Relaxed surfaces of OAsKBa2 (Pnma)

Miller indices refer to the conventional cell with roughly a = 7.4 Å, b = 10.7 Å, c = 7.4 Å. A slab's termination, or an adsorbate's site, needn't be the most stable one. Unless it was free, the lattice is the bulk crystal's, which may come from another functional.

A (121) slab (12 As, 24 Ba, 12 K and 12 O atoms), relaxed in r2SCAN+rVV10:
60
Lattice="10.539 0 0 -0.0297 14.6891 0 0 0 26.3841" pbc="T T F"
K 2.628 6.373 8.145
K 2.612 13.714 8.147
Ba 7.903 4.106 8.214
Ba 7.887 11.452 8.213
O 7.934 1.987 9.375
O 7.917 9.334 9.374
O 2.657 1.352 9.586
Ba 5.178 1.636 9.626
Ba 0.142 1.786 9.615
O 2.641 8.697 9.586
Ba 5.165 8.983 9.626
Ba 0.126 9.131 9.613
As 10.456 5.35 9.761
As 5.405 5.416 9.753
As 10.439 12.694 9.762
As 5.388 12.762 9.754
K 2.715 3.774 10.912
K 2.698 11.117 10.912
Ba 7.971 7.041 11.103
Ba 7.956 14.389 11.102
K 7.852 3.21 11.667
K 7.84 10.555 11.667
Ba 2.572 7.334 11.753
Ba 2.557 14.679 11.755
As 5.295 1.544 13.195
As 0.004 1.586 13.191
Ba 10.499 5.141 13.193
O 2.642 5.237 13.192
O 7.912 5.237 13.192
Ba 5.324 5.334 13.191
As -0.011 8.93 13.189
As 5.28 8.889 13.194
Ba 10.483 12.487 13.195
O 2.627 12.582 13.192
O 7.897 12.582 13.192
Ba 5.311 12.677 13.189
Ba 2.712 3.141 14.631
Ba 2.698 10.485 14.629
K 7.971 7.264 14.718
K 7.953 14.609 14.718
Ba 7.852 3.433 15.282
Ba 7.837 10.775 15.282
K 2.569 6.701 15.472
K 2.557 14.047 15.472
As 5.368 5.125 16.624
As 10.419 5.059 16.631
As 10.405 12.402 16.63
As 5.355 12.469 16.622
Ba 5.158 1.343 16.771
Ba 0.12 1.492 16.758
O 2.643 1.777 16.798
Ba 5.142 8.689 16.769
Ba 0.106 8.839 16.758
O 2.627 9.123 16.798
O 7.907 1.141 17.01
O 7.89 8.488 17.009
K 2.656 4.102 18.239
Ba 7.92 6.369 18.17
K 2.643 11.45 18.237
Ba 7.907 13.711 18.171

A (121) slab (12 As, 24 Ba, 12 K and 12 O atoms), relaxed in r2SCAN+rVV10 with the first 24 atoms held:
60
Lattice="10.539 0 0 -0.0297 14.6891 0 0 0 27.24" pbc="T T F"
Ba 8.148 6.702 11.57
K 3.006 10.804 11.571
K 7.563 3.018 11.999
Ba 2.421 7.12 11.999
K 7.606 10.322 12.038
Ba 2.864 14.464 12
Ba 0.006 12.32 13.245
As -0.014 8.809 13.507
As 0.192 1.328 13.64
Ba 0.023 4.647 13.564
O 2.657 5.021 13.62
O 7.927 5.021 13.62
As 5.122 8.713 13.6
O 2.642 12.365 13.62
O 7.912 12.365 13.62
As 5.328 1.232 13.733
Ba 5.291 5.394 13.676
Ba 5.278 12.41 13.995
Ba 2.893 2.921 15.24
K 8.29 7.023 15.241
Ba 2.421 10.266 15.24
K 8.218 14.408 15.202
Ba 7.705 3.34 15.67
K 2.279 13.927 15.669
K 8.033 14.438 8.109
Ba 8.065 4.025 8.539
K 2.505 13.524 8.511
Ba 7.656 10.939 8.628
O 7.985 1.802 9.564
Ba 5.1 1.682 9.773
Ba 5.072 8.225 9.751
Ba 0.263 8.963 9.808
O 7.633 8.951 9.801
As 10.205 12.534 9.932
O 2.661 1.221 9.957
As 5.436 12.872 9.98
O 2.612 8.717 10.077
Ba 0.177 1.687 10.227
As 5.556 5.054 10.201
As 10.516 5.112 10.215
K 2.793 3.691 11.284
Ba 7.774 14.204 11.765
Ba 8.05 10.526 15.475
K 2.521 6.35 15.956
As 5.337 4.929 17.025
As 10.297 4.987 17.039
Ba 5.137 8.354 17.013
O 2.703 1.324 17.163
O 2.653 8.82 17.283
As 10.387 11.858 17.26
As 5.618 12.196 17.308
Ba 5.051 1.078 17.432
O 8.22 1.09 17.439
Ba 0.242 1.816 17.489
Ba 0.214 8.359 17.466
O 7.868 8.239 17.676
Ba 8.167 13.791 18.612
Ba 7.788 6.016 18.701
K 2.779 11.207 18.729
K 7.791 10.293 19.131

A (120) slab (12 As, 24 Ba, 12 K and 12 O atoms), relaxed in r2SCAN+rVV10 with the first 22 atoms held:
60
Lattice="7.4417 0 0 0 18.0961 0 0 0 28.1481" pbc="T T F"
Ba 5.743 8.182 11.809
Ba 2.022 7.575 12.12
Ba 5.743 16.891 12.304
As 3.626 4.782 12.943
O 3.721 0.369 13.019
K 6.968 4.927 13.042
O 3.721 9.417 13.019
K 0.474 13.908 12.996
As 3.816 14.053 13.096
Ba 1.699 1.944 13.735
Ba 5.42 11.26 13.919
Ba 1.699 10.652 14.23
Ba 5.42 1.873 14.413
O 0 3.447 15.129
As 0.095 7.859 15.053
O 0 12.495 15.129
K 3.247 16.986 15.106
K 4.195 8.004 15.152
As 7.347 17.13 15.205
Ba 2.022 5.021 15.845
Ba 5.743 14.337 16.028
Ba 2.022 13.73 16.339
Ba 2.517 1.417 8.112
Ba 4.969 10.578 8.204
K 0.561 8.193 8.794
K 6.888 17.222 8.785
O 3.606 3.293 8.918
O 3.745 12.392 8.964
As 3.712 16.672 9.085
As 3.77 7.752 9.201
Ba 1.809 13.927 9.297
Ba 5.431 4.992 9.546
Ba 1.851 4.62 10.167
Ba 5.41 13.882 10.256
O 7.411 6.37 10.737
O 0.049 15.403 10.743
As 0.283 1.764 10.79
K 4.414 1.826 10.93
As 7.14 11.014 10.865
K 2.998 10.899 10.958
Ba 1.976 16.936 11.701
Ba 5.697 4.977 16.447
K 0.693 1.991 17.218
K 6.719 11.013 17.191
As 3.419 10.899 17.283
As 4.004 2.052 17.358
O 3.77 6.509 17.405
O 3.691 15.543 17.411
Ba 1.689 8.03 17.892
Ba 5.572 17.292 17.982
Ba 1.71 16.92 18.602
Ba 5.53 7.985 18.851
As 0.049 14.16 18.947
As 7.433 5.241 19.063
O 7.327 0.523 19.23
O 0.025 9.52 19.184
K 3.167 4.69 19.363
K 4.282 13.719 19.354
Ba 1.248 11.334 19.944
Ba 6.238 2.399 20.036

A (010) slab (16 As, 32 Ba, 16 K and 16 O atoms), relaxed in r2SCAN+rVV10:
80
Lattice="7.4627 0 0 0 14.8834 0 0 0 36.2646" pbc="T T F"
O 3.754 0.679 7.997
O 3.754 8.121 7.997
Ba 5.688 1.694 8.454
Ba 1.972 1.931 8.513
Ba 5.688 9.135 8.454
Ba 1.972 9.373 8.513
K 3.635 6.637 10.192
K 3.635 14.079 10.192
K 7.353 4.419 10.397
K 7.353 11.861 10.397
As 0.146 0.179 10.618
As 3.917 3.441 10.582
As 0.146 7.621 10.618
As 3.917 10.883 10.582
Ba 5.721 1.668 12.797
Ba 2.004 1.968 12.792
Ba 5.721 9.109 12.797
Ba 2.004 9.409 12.792
O 0.016 3.764 12.942
O 0.016 11.206 12.942
O 3.742 7.354 12.969
O 3.742 14.796 12.969
Ba 5.421 5.396 13.318
Ba 1.709 5.725 13.323
Ba 5.421 12.838 13.318
Ba 1.709 13.167 13.323
K 3.765 0.386 15.573
K 0.029 3.287 15.556
As 3.613 3.763 15.602
As 7.347 7.342 15.606
K 3.765 7.828 15.573
K 0.029 10.729 15.556
As 3.613 11.205 15.602
As 7.347 14.784 15.606
Ba 5.436 5.392 17.877
Ba 1.708 5.708 17.882
Ba 5.436 12.834 17.877
Ba 1.708 13.149 17.882
O 7.462 3.691 18.127
O 3.732 7.412 18.137
O 7.462 11.133 18.127
O 3.732 14.854 18.137
Ba 5.758 1.672 18.388
Ba 2.023 1.987 18.382
Ba 5.758 9.113 18.388
Ba 2.023 9.428 18.382
As 0.118 0.042 20.663
As 3.847 3.621 20.658
K 7.429 4.107 20.691
K 3.703 7.008 20.709
As 0.118 7.484 20.663
As 3.847 11.063 20.658
K 7.429 11.549 20.691
K 3.703 14.45 20.709
Ba 5.773 1.675 22.947
Ba 2.023 2.004 22.942
Ba 5.773 9.117 22.947
Ba 2.023 9.446 22.942
O 3.716 0.043 23.322
O 7.452 3.633 23.296
O 3.716 7.485 23.322
O 7.452 11.075 23.296
Ba 5.473 5.388 23.468
Ba 1.727 5.688 23.473
Ba 5.473 12.83 23.468
Ba 1.727 13.13 23.473
As 3.585 3.9 25.646
As 3.585 11.342 25.646
As 7.277 7.162 25.682
As 7.277 14.604 25.682
K 3.842 0.698 25.868
K 3.842 8.14 25.868
K 0.096 2.916 26.073
K 0.096 10.358 26.073
Ba 5.506 5.415 27.81
Ba 1.759 5.652 27.751
Ba 5.506 12.856 27.81
Ba 1.759 13.094 27.751
O 7.44 4.4 28.267
O 7.44 11.842 28.267

A (121) slab (20 As, 40 Ba, 20 K and 20 O atoms), relaxed in r2SCAN+rVV10 with the first 34 atoms held:
100
Lattice="10.539 0 0 -0.0297 14.6891 0 0 0 33.7254" pbc="T T F"
Ba 5.261 12.955 13.248
As 5.298 8.793 13.305
Ba 5.278 5.282 13.567
Ba 2.421 3.138 14.812
K 8.218 7.281 14.774
Ba 2.864 10.482 14.813
K 8.26 14.584 14.813
Ba 8.148 3.556 15.243
K 2.279 6.799 15.241
Ba 7.675 10.901 15.242
K 2.321 14.103 15.281
Ba 5.291 1.412 16.488
As 5.241 12.59 16.749
Ba 5.278 8.428 16.807
As 10.376 12.494 16.843
O 2.657 1.457 16.863
O 7.927 1.457 16.863
As 5.447 5.109 16.882
O 2.642 8.801 16.863
O 7.912 8.801 16.863
Ba 0.006 9.174 16.918
As 0.044 5.012 16.976
Ba 0.023 1.501 17.237
K 2.963 3.5 18.444
Ba 8.148 6.702 18.483
K 3.006 10.804 18.484
Ba 7.675 14.047 18.482
K 7.563 3.018 18.912
Ba 2.421 7.12 18.913
Ba 2.864 14.464 18.914
K 7.606 10.322 18.952
Ba 0.006 12.32 20.159
As -0.014 8.809 20.42
Ba 0.023 4.647 20.478
K 2.585 6.313 8.126
K 2.564 13.657 8.142
Ba 7.798 4.172 8.228
Ba 7.922 11.5 8.249
O 7.896 2.041 9.364
Ba 5.164 8.984 9.436
O 7.852 9.377 9.373
Ba 0.102 1.928 9.547
O 2.625 1.313 9.565
Ba 5.162 1.505 9.581
O 2.646 8.657 9.561
As 10.402 5.39 9.693
Ba 0.105 9.036 9.662
As 5.346 5.491 9.814
As 10.458 12.669 9.831
As 5.387 12.778 9.785
K 2.843 3.652 11.036
K 2.763 11.014 11.002
Ba 7.82 7.088 11.234
Ba 8.037 14.432 11.186
K 7.641 3.273 11.653
Ba 2.775 7.266 11.684
K 7.661 10.61 11.658
Ba 2.383 14.615 11.665
Ba 10.527 5.157 12.909
As 10.496 1.706 13.055
As 0.094 8.898 13.128
As 5.149 1.607 13.154
O 2.628 5.158 13.237
O 7.923 5.296 13.208
Ba 10.505 12.218 13.157
O 2.606 12.496 13.223
O 7.875 12.652 13.194
O 7.948 4.951 20.531
O 2.679 5.106 20.503
O 7.9 12.306 20.518
O 2.657 12.444 20.488
As 0.165 1.306 20.572
Ba 5.318 5.384 20.568
As 5.19 8.705 20.597
As 5.357 1.207 20.671
Ba 5.297 12.446 20.816
Ba 2.509 10.337 22.042
Ba 2.901 2.988 22.06
K 8.162 6.992 22.067
K 8.183 14.33 22.073
Ba 7.786 3.171 22.539
Ba 8.003 10.515 22.492
K 2.521 6.589 22.724
K 2.441 13.951 22.69
As 10.437 4.824 23.94
As 5.366 4.934 23.894
As 10.477 12.112 23.911
As 5.421 12.212 24.033
Ba 0.152 1.408 24.145
Ba 5.179 8.567 24.064
Ba 5.212 0.985 24.178
O 2.689 1.601 24.16
O 2.639 8.945 24.165
Ba 0.12 8.619 24.289
O 7.957 0.873 24.361
O 7.971 8.226 24.353
Ba 7.902 6.103 25.476
Ba 8.025 13.43 25.498
K 2.72 3.946 25.583
K 2.699 11.29 25.599
